Relaxed crystal structures

Y2AgGa3 (P3m1), relaxed in r2SCAN:
{"group": "P3m1", "cell": {"a": 4.46, "c": 7.269}, "sites": [["Y", "1a", 0, 0, 0], ["Y", "1a", 0, 0, 0.4808], ["Ag", "1b", "1/3", "2/3", 0.2076], ["Ga", "1b", "1/3", "2/3", 0.7857], ["Ga", "1c", "2/3", "1/3", 0.2715], ["Ga", "1c", "2/3", "1/3", 0.6906]]}

KGaGe (P-6m2), relaxed in r2SCAN:
{"group": "P-6m2", "cell": {"a": 4.214, "c": 5.449}, "sites": [["K", "1a", 0, 0, 0], ["Ga", "1d", "1/3", "2/3", 0.5], ["Ge", "1f", "2/3", "1/3", 0.5]]}

SrCaGa4 (P-6m2), relaxed in r2SCAN:
{"group": "P-6m2", "cell": {"a": 4.469, "c": 7.903}, "sites": [["Sr", "1a", 0, 0, 0], ["Ca", "1b", 0, 0, 0.5], ["Ga", "2h", "1/3", "2/3", 0.3025], ["Ga", "2i", "2/3", "1/3", 0.2354]]}

SrCaGa3Al (P3m1), relaxed in r2SCAN:
{"group": "P3m1", "cell": {"a": 4.514, "c": 7.845}, "sites": [["Sr", "1a", 0, 0, 0], ["Ca", "1a", 0, 0, 0.5062], ["Al", "1b", "1/3", "2/3", 0.3005], ["Ga", "1b", "1/3", "2/3", 0.693], ["Ga", "1c", "2/3", "1/3", 0.2363], ["Ga", "1c", "2/3", "1/3", 0.7674]]}

SrCa2Ga6 (P6/mmm), relaxed in r2SCAN:
{"group": "P6/mmm", "cell": {"a": 4.266, "c": 13.584}, "sites": [["Sr", "1a", 0, 0, 0], ["Ca", "2e", 0, 0, 0.3381], ["Ga", "2d", "1/3", "2/3", 0.5], ["Ga", "4h", "1/3", "2/3", 0.1769]]}

SrCaGa2Al2 (P-6m2), relaxed in r2SCAN:
{"group": "P-6m2", "cell": {"a": 4.344, "c": 9.287}, "sites": [["Sr", "1a", 0, 0, 0], ["Ca", "1b", 0, 0, 0.5], ["Al", "2h", "1/3", "2/3", 0.2624], ["Ga", "2i", "2/3", "1/3", 0.261]]}

Ca2Ga3Al (P3m1), relaxed in r2SCAN:
{"group": "P3m1", "cell": {"a": 4.477, "c": 7.372}, "sites": [["Ca", "1a", 0, 0, 0], ["Ca", "1a", 0, 0, 0.5061], ["Al", "1b", "1/3", "2/3", 0.2892], ["Ga", "1b", "1/3", "2/3", 0.7037], ["Ga", "1c", "2/3", "1/3", 0.2078], ["Ga", "1c", "2/3", "1/3", 0.7947]]}
